Relaxed structures: amorphous Al47Si35Y18 oxide

A learned potential made each cell by melting and quenching, and set its density. DFT then relaxed only the atoms.

A cell of the glass (Al14O50Si10Y6), relaxed in r2SCAN:
80
Lattice="10.1678 0 0 0 10.1678 0 0 0 10.1678" pbc="T T T"
O 6.2 5.413 0.04
O 4.645 0.518 0.127
Y 2.207 1.312 0.083
Al 8.48 9.676 0.132
Al 5.095 2.27 0.37
O 8.246 1.219 0.624
O 4.673 8.058 0.649
O 6.437 2.987 1.48
O 2.562 6.671 1.602
O 8.981 8.813 1.571
O 2.403 9.532 1.593
O 3.745 2.189 1.677
Al 6.431 4.795 1.78
O 0.906 1.56 1.959
Al 3.45 8.165 1.972
Al 7.713 1.898 2.163
O 1.121 4.153 2.196
O 4.809 4.969 2.452
O 7.655 5.568 2.676
Si 0.376 2.892 2.849
O 8.937 2.9 2.801
Al 1.722 5.648 2.796
Al 1.603 0.232 2.853
Si 8.958 9.206 3.102
O 7.868 0.303 3.216
Si 4.036 1.842 3.217
O 5.556 1.319 3.358
O 0.336 6.498 3.456
O 4.046 8.165 3.629
O 0.326 9.54 3.712
Al 8.736 6.3 3.75
O 2.928 0.803 3.899
Si 4.253 4.714 3.968
O 8.489 8.058 4.123
O 3.749 3.13 4.166
O 2.871 5.555 4.164
Al 6.519 0.37 4.43
O 0.839 2.628 4.374
O 5.433 4.786 5.064
Y 0.795 7.788 5.175
Si 4.404 8.329 5.201
O 5.38 9.633 5.398
O 8.981 5.918 5.493
O 7.377 1.037 5.748
Y 2.147 1.913 5.8
O 2.95 8.607 6.002
O 5.123 7.187 6.083
O 8.68 3.375 6.294
O 0.218 0.865 6.466
Al 8.82 1.682 6.484
Al 5.618 5.607 6.557
Si 8.794 4.887 6.694
O 4.283 2.154 6.997
O 0.386 8.243 7.187
O 2.265 3.667 7.386
Y 6.052 0.75 7.524
O 7.303 5.36 7.506
O 10.125 5.022 7.691
O 4.58 4.874 7.811
Al 3.084 8.791 7.81
Al 0.412 9.923 7.831
Si 3.86 3.415 7.91
O 8.298 1.226 8.101
O 2.146 0.089 8.214
O 4.762 9.135 8.284
Si 1.056 4.04 8.536
O 2.668 7.437 8.792
O 6.179 2.286 9.105
O 0.719 2.604 9.143
Y 0.421 7.126 9.141
Si 7.574 5.389 9.293
Al 7.917 2.318 9.421
O 9.948 9.44 9.384
O 3.734 3.097 9.518
O 8.334 3.992 9.522
O 1.64 5.154 9.535
O 8.522 6.646 9.472
O 6.856 9.334 9.676
Si 5.258 9.247 9.866
Y 3.706 5.937 9.98

A cell of the glass (Al15O52Si11Y5), relaxed in r2SCAN:
83
Lattice="10.268 0 0 0 10.268 0 0 0 10.268" pbc="T T T"
O 8.99 4.386 0.115
O 8.411 6.928 0.277
O 1.366 4.294 0.417
Si 5.131 6.064 0.419
Al 1.082 0.917 0.494
Y 5.519 1.308 0.55
Al 8.658 1.266 0.597
O 6.488 5.167 0.633
O 5.632 7.629 0.62
O 2.641 8.172 1.166
O 3.989 5.344 1.272
O 9.951 0.419 1.478
O 2.498 1.227 1.472
O 7.445 2.244 1.496
Al 2.408 4.805 1.708
Si 8.801 7.398 1.791
O 0.03 7.977 1.759
Al 6.115 8.449 2.12
O 7.882 8.644 2.217
O 5.451 10.04 2.222
Si 1.556 7.719 2.252
O 1.581 6.123 2.587
O 1.999 3.564 2.939
O 8.591 6.162 2.873
Al 2.58 1.897 3.096
Si 7.603 2.645 3.113
O 9.227 2.615 3.286
O 5.738 7.17 3.258
O 1.609 8.73 3.543
O 7.052 4.118 3.595
Al 6.917 5.875 3.628
Y 0.037 4.451 3.651
Y 9.792 10.074 3.683
O 4.218 1.812 3.847
Al 5.465 0.311 3.911
O 6.811 1.501 3.91
O 1.492 1.13 4.368
O 4.312 9.369 4.628
O 6.634 9.262 4.785
Al 2.749 8.754 4.863
O 3.949 4.493 5.001
O 3.322 7.085 4.991
Al 5.49 7.838 5.089
O 9.574 8.441 5.095
Al 4.364 2.842 5.349
O 6.597 6.299 5.329
O 1.391 5.189 5.443
O 8.834 0.732 5.538
Si 2.975 5.607 5.571
O 9.479 3.77 5.761
Si 1.877 1.143 5.991
Al 7.58 9.91 6.063
O 3.163 2.011 6.299
O 2.13 9.749 6.315
O 5.818 2.929 6.365
Al 9.337 2.118 6.47
O 9.281 6.205 6.523
Y 7.384 4.752 6.58
Si 9.383 7.837 6.568
Al 0.201 4.928 6.724
O 0.655 1.554 6.937
O 5.09 7.787 7.023
O 6.473 0.414 7.245
O 3.135 5.833 7.179
O 8.035 8.578 7.181
Si 6.437 2.014 7.612
O 8.005 2.546 7.562
O 0.299 8.147 7.616
Si 4.007 6.97 7.916
Al 1.613 9.141 7.952
O 0.336 4.232 8.268
O 7.446 5.593 8.497
O 2.959 8.091 8.564
Y 6.519 8.943 8.888
O 5.716 2.358 8.978
O 4.7 6.176 9.124
O 1.727 10.078 9.483
O 4.68 9.884 9.728
Si 0.136 3.81 9.796
O 7.471 0.26 10.038
O 10.172 2.155 10.023
Si 7.842 5.47 10.023
Al 3.18 9.114 10.094

A cell of the glass (Al14O52Si11Y6), relaxed in r2SCAN:
83
Lattice="10.3051 0 0 0 10.3051 0 0 0 10.3051" pbc="T T T"
O 0.435 5.261 0.038
Al 2.254 5.287 0.02
O 0.298 7.979 0.208
O 5.604 10.049 0.238
Al 3.064 2.235 0.382
Si 9.852 6.595 0.37
O 3.551 8.484 0.547
Al 6.879 6.84 0.638
Y 1.164 9.911 0.628
O 7.35 3.369 0.889
Si 4.325 9.733 1.219
O 3.232 0.613 1.256
Y 0.068 2.952 1.376
O 6.056 5.597 1.449
O 2.656 5.929 1.514
O 4.768 3.331 1.838
Si 6.245 4.067 1.83
O 7.392 7.993 1.895
O 2.28 3.09 1.969
O 9.432 6.488 1.982
O 0.125 0.958 2.093
O 5.075 9.539 2.646
Y 7.251 10.161 2.827
Si 3.544 3.435 2.938
Si 8.686 7.633 2.881
Al 2.53 6.351 3.119
O 9.254 9.115 3.186
O 6.699 3.872 3.378
O 9.343 4.047 3.543
O 3.363 7.779 3.653
O 3.521 4.865 3.821
O 8.178 1.676 3.91
O 3.806 2.268 4.022
O 1.03 6.56 4.001
Si 8.002 3.288 4.138
Al 4.979 8.423 4.095
O 8.489 6.797 4.32
Y 10.248 0.675 4.417
Al 9.934 5.579 4.435
O 6.782 8.891 4.437
O 2.11 0.238 4.583
O 5.591 6.741 4.676
O 1.33 2.646 4.883
Si 2.679 1.69 5.067
Al 4.398 5.613 5.258
Al 7.073 7.38 5.44
Y 2.143 8.421 5.425
O 4.369 9.247 5.589
O 7.696 3.624 5.701
O 10.189 4.991 6.004
O 0.09 9.441 6.036
O 3.174 6.492 6.127
Al 0.769 3.565 6.373
O 5.263 4.515 6.39
O 3.233 1.806 6.558
Si 6.885 4.484 6.804
O 7.404 6.043 6.85
O 6.368 8.193 6.973
O 0.076 2.166 7.112
Si 5.047 9.171 7.055
O 2.045 4.375 7.334
O 1.099 7.636 7.432
Al 2.095 6.149 7.462
Si 10.249 8.843 7.561
O 5.544 0.245 7.736
Y 3.901 3.312 7.881
O 8.81 8.232 7.87
O 3.917 8.599 8.035
Al 7.408 7.289 8.249
O 6.928 3.857 8.285
Al 0.22 1.571 8.698
O 0.285 10.054 8.665
O 2.972 6.309 9.039
Si 5.693 0.778 9.26
O 7.172 1.308 9.365
Al 4.126 7.603 9.423
O 4.475 1.831 9.501
Al 7.746 2.903 9.538
O 5.948 7.276 9.486
O 9.449 2.59 9.708
O 3.005 3.799 9.853
O 8.335 6.543 9.917
O 1.475 1.648 9.996

A cell of the glass (Al15O52Si11Y5), relaxed in r2SCAN:
83
Lattice="10.268 0 0 0 10.268 0 0 0 10.268" pbc="T T T"
O 2.834 2.948 0.217
O 9.683 9.978 0.426
O 4.558 5.114 0.537
Si 2.562 1.437 0.698
Si 2.065 7.326 0.957
O 3.642 7.786 1.016
Y 7.453 1.294 1.145
O 9.789 3.361 1.069
Y 9.794 5.649 1.114
Al 5.105 6.731 1.091
O 6.412 9.699 1.132
Al 3.057 4.358 1.227
O 3.903 0.696 1.298
O 1.911 5.733 1.396
O 1.331 1.444 1.792
O 0.909 8.126 1.757
Al 10.08 9.591 2.126
Si 0.021 2.347 2.249
O 9.175 1.192 2.499
O 5.855 7.257 2.643
Al 6.761 8.805 2.586
O 5.909 2.139 2.709
O 3.052 3.67 2.804
O 8.547 5.579 2.768
Al 4.677 0.851 2.877
O 8.499 9.007 3.061
O 5.735 9.835 3.613
O 0.297 3.087 3.652
O 6.296 4.977 3.947
O 0.535 9.821 3.901
O 3.432 0.834 4.112
O 3.73 5.857 4.072
Al 6.097 3.17 4.162
Si 3.245 4.35 4.239
Si 8.077 5.17 4.263
Al 5.354 6.486 4.267
O 7.867 3.464 4.623
Al 2.03 0.019 4.734
Al 9.161 9.559 4.695
O 4.447 3.442 4.967
O 9.64 5.165 5.017
Si 0.336 3.878 5.081
O 7.524 6.511 5.218
O 1.955 4.144 5.262
Al 6.051 10.14 5.299
O 6.38 1.619 5.383
O 4.949 7.694 5.536
O 7.422 9.093 5.61
O 9.123 0.752 5.744
O 9.6 8.136 5.82
O 2.408 8.782 5.798
Al 8.103 2.227 5.873
O 1.787 1.162 6.098
Si 8.032 7.684 6.211
O 9.988 2.98 6.342
O 4.636 10.108 6.337
Y 3.832 1.928 6.358
Si 3.974 8.574 6.48
Al 0.904 8.237 6.751
Al 0.211 1.172 6.903
O 1.188 6.636 7.225
O 7.554 2.623 7.507
O 0.483 9.654 7.703
O 7.699 7.433 7.766
O 3.94 8.354 8.051
O 4.936 3.029 8.245
O 6.058 5.424 8.334
O 3.057 5.23 8.497
O 10.18 1.631 8.607
Si 6.375 2.286 8.615
Si 1.635 5.977 8.612
O 6.001 0.751 8.919
Y 9.202 3.547 8.916
Al 4.615 4.69 8.957
Si 7.05 6.496 8.991
O 0.523 4.958 9.206
Al 0.454 0.09 9.351
O 1.613 7.278 9.66
O 2.177 0.385 9.781
O 8.265 5.77 9.778
Y 4.747 9.44 9.806
O 7.186 2.859 9.92
O 6.11 7.385 10.036

A cell of the glass (Al14O50Si10Y6), relaxed in r2SCAN:
80
Lattice="10.1678 0 0 0 10.1678 0 0 0 10.1678" pbc="T T T"
Si 5.738 2.832 0.034
O 3.018 5.465 0.004
Al 8.449 1.354 0.058
O 6.364 7.889 0.143
O 2.11 8.196 0.424
Si 6.254 9.487 0.402
O 7.149 2.346 0.649
Al 3.253 9.513 0.725
Y 5.085 6.202 0.761
Al 1.618 4.889 0.971
O 4.646 2.656 1.234
O 2.254 0.707 1.297
O 8.111 5.494 1.316
O 9.221 0.91 1.714
Al 3.05 2.216 1.844
O 1.911 3.429 1.767
O 6.486 10.051 1.877
O 3.759 8.664 2.219
Al 0.73 0.41 2.34
O 1.625 6.064 2.341
Al 2.042 7.789 2.412
O 0.627 8.86 2.654
Al 7.722 0.657 2.842
Si 8.393 5.392 2.946
O 5.153 5.844 2.937
O 9.755 4.664 3.271
O 3.695 2.073 3.509
Y 5.356 3.607 3.529
O 8.1 6.904 3.583
O 7.178 4.73 3.806
O 1.373 1.014 3.877
O 7.075 2.001 3.878
Al 1.083 5.259 3.91
Al 4.085 8.638 4.038
O 2.62 7.682 4.136
Al 6.378 6.47 4.188
O 8.097 9.791 4.183
O 5.774 8.215 4.476
Si 2.804 1.226 4.595
Y 9.652 8.276 4.588
O 2.136 4.224 4.846
O 3.734 10.111 4.979
O 0.663 6.444 5.156
Si 6.975 2.08 5.529
Al 6.952 9.215 5.489
O 5.822 3.204 5.769
Al 2.011 7.358 5.877
O 2.767 2.034 6.038
O 6.057 6.137 6.04
O 6.425 0.651 6.109
O 1.141 8.881 6.093
Si 2.09 3.538 6.303
O 3.698 7.447 6.288
O 8.238 8.343 6.333
O 8.244 2.596 6.455
O 0.089 0.876 6.8
O 0.582 3.383 6.939
Si 5.102 7.167 6.929
Si 9.631 2.264 7.322
O 5.815 8.583 7.316
O 3.026 4.294 7.38
Si 1.03 9.858 7.38
Y 4.54 0.487 7.571
Y 6.292 4.446 7.711
O 2.48 0.016 8.021
O 1.783 6.859 7.997
O 4.79 6.225 8.265
Al 3.016 5.678 8.428
Y 8.07 8.125 8.466
O 0.127 9.101 8.524
O 5.444 2.274 8.683
O 7.999 5.628 8.76
O 9.241 2.115 8.877
Al 0.977 7.754 9.311
O 7.505 10.069 9.622
O 5.819 4.432 9.925
O 9.569 7.206 9.954
O 4.735 9.92 9.98
Si 8.993 5.66 10.083
O 0.17 4.796 10.156

A cell of the glass (Al15O52Si11Y5), relaxed in r2SCAN:
83
Lattice="10.268 0 0 0 10.268 0 0 0 10.268" pbc="T T T"
Si 5.797 3.695 0.034
O 9.756 7.351 0.095
Y 1.977 10.166 0.096
Si 8.083 0.651 0.398
O 6.699 10.031 0.378
Si 10.247 5.81 0.483
O 1.59 5.972 0.564
O 4.243 9.644 0.561
Al 5.93 8.439 0.937
O 9.214 9.851 0.851
O 4.045 6.582 1.128
O 8.102 1.918 1.354
Al 8.913 8.247 1.43
O 5.981 4.164 1.538
Si 2.545 6.824 1.582
O 7.359 7.475 1.612
O 2.256 8.419 1.717
O 9.695 5.699 2.027
O 0.58 2.208 2.19
O 2.733 0.809 2.343
Al 3.625 9.517 2.353
Y 7.423 5.195 2.617
O 5.218 8.671 2.581
Al 9.191 2.142 2.691
O 9.768 8.223 3.014
Si 1.922 2.074 3.101
O 2.052 6.244 3.079
O 2.789 3.452 3.186
Al 0.26 6.63 3.338
O 8.575 3.515 3.595
O 8.878 0.656 3.755
Al 3.054 4.953 4.005
O 4.673 5.607 4.158
Al 5.373 8.86 4.302
O 3.573 9.168 4.268
Al 9.695 9.379 4.411
O 6.16 0.113 4.51
O 1.43 1.716 4.603
O 7.155 5.23 4.82
Si 7.638 0.56 4.907
O 10.041 6.313 4.901
O 1.005 9.263 5.058
Si 5.756 5.935 5.324
Al 8.345 3.761 5.379
O 5.948 7.608 5.422
Si 2.523 9.323 5.517
O 7.56 2.007 5.636
O 8.296 9.445 5.562
O 2.37 5.054 5.653
O 10.184 3.8 5.866
Al 0.667 5.389 6.004
Al 0.788 2.278 6.113
O 3.037 0.321 6.363
O 2.795 8.043 6.5
O 9.887 1.177 6.817
O 5.351 5.436 6.783
O 8.012 4.035 7.103
O 4.623 2.442 7.165
O 2.126 2.588 7.272
Si 3.332 1.475 7.437
Y 3.616 4.42 7.446
O 0.798 6.492 7.483
Y 6.947 8.41 7.565
Y 6.775 2.29 7.782
Si 2.151 7.416 7.831
O 6.002 0.013 8.081
O 8.387 6.734 8.112
O 9.147 9.218 8.152
Si 9.666 0.521 8.26
Al 8.291 5.005 8.517
O 3.269 6.484 8.505
Al 9.886 7.66 8.549
O 1.403 8.424 8.842
O 3.461 0.819 8.913
O 8.354 1.183 9.09
O 0.634 0.852 9.176
O 7.082 4.096 9.397
Al 5.142 0.411 9.64
O 4.599 4.573 9.555
O 9.682 4.839 9.644
O 5.769 7.58 9.566
Al 4.543 6.343 9.734
O 5.61 2.13 9.906
